Relaxed point defects in Y5Pd2Sb (I4/mcm)

Each is one defect in a periodic cell, named by the atoms that it adds and removes. Nearby atoms may have rearranged, and its site needn't be the most stable one. Unless it was free, the lattice is the bulk crystal's, which may come from another functional.

One interstitial H atom (HPd4Sb2Y10), relaxed in r2SCAN with the lattice free:
17
Lattice="-7.7721 0 0 0 -7.7721 -0.0001 11.6582 11.6581 6.8271" pbc="T T T"
Y 1.187 -2.7 1.869
Y -2.689 -1.229 1.89
Y 2.658 1.195 1.89
Y -1.218 2.667 1.869
Sb -0.016 -0.017 3.353
H 3.87 -0.017 3.353
Sb 3.87 3.869 3.353
Y 5.083 1.195 4.815
Y 1.187 2.667 4.836
Y 6.554 5.072 4.836
Y 2.658 6.543 4.816
Y 3.87 3.869 6.766
Pd 8.819 4.932 6.777
Pd 4.933 6.693 6.756
Y 7.757 7.755 6.766
Pd 10.58 8.818 6.756
Pd 6.694 10.579 6.777
